Relaxed point defects in LuAlTe3 (Cmc21)

Each is one defect in a periodic cell, named by the atoms that it adds and removes. Nearby atoms may have rearranged, and its site needn't be the most stable one. Unless it was free, the lattice is the bulk crystal's, which may come from another functional.

One Te vacancy (Al12Lu12Te35), relaxed in HSE06+D3(BJ):
59
Lattice="12.5027 0 0 -6.2513 10.8652 0 0 0 13.8534" pbc="T T T"
Te -4.199 9.615 0.067
Te 0 9.632 0.088
Te 4.199 9.615 0.067
Te 4.207 2.135 0.16
Te 8.296 2.135 0.16
Al 6.251 8.334 1.089
Al -2.091 8.384 1.073
Al 2.091 8.384 1.073
Lu -2.009 3.521 1.464
Lu 2.009 3.521 1.464
Lu 6.251 3.596 1.677
Te 0 4.799 3.294
Te 4.038 4.811 3.29
Te 8.465 4.811 3.29
Te 2.039 1.25 3.437
Te 10.464 1.25 3.437
Te 6.251 1.29 3.588
Te 6.251 8.628 3.619
Te -2.072 8.679 3.608
Te 2.072 8.679 3.608
Al 0 2.481 4.539
Al 4.107 2.49 4.529
Al 8.396 2.49 4.529
Lu -4.139 7.234 5.086
Lu 0 7.235 5.1
Lu 4.139 7.234 5.086
Te 6.251 5.954 6.794
Te -2.072 5.972 6.897
Te 2.072 5.972 6.897
Te -4.169 9.569 6.948
Te 4.169 9.569 6.948
Te 0 9.582 6.956
Te 0 2.169 7.074
Te 4.072 2.154 7.071
Te 8.43 2.154 7.071
Al 6.251 8.322 7.949
Al -2.082 8.355 7.99
Al 2.082 8.355 7.99
Lu 6.251 3.495 8.494
Lu -2.022 3.523 8.712
Lu 2.022 3.523 8.712
Te 4.228 4.843 10.282
Te 8.275 4.843 10.282
Te 6.251 1.236 10.446
Te 0 4.879 10.436
Te 6.251 8.687 10.472
Te -2.131 8.804 10.508
Te 2.131 8.804 10.508
Te 1.913 1.43 10.825
Te 10.59 1.43 10.825
Al 4.183 2.504 11.479
Al 8.319 2.504 11.479
Lu 0 7.4 11.934
Lu -4.168 7.302 11.978
Lu 4.168 7.302 11.978
Al 0 2.826 12.303
Te -2.058 6.041 13.731
Te 2.058 6.041 13.731
Te 6.251 6.007 13.75
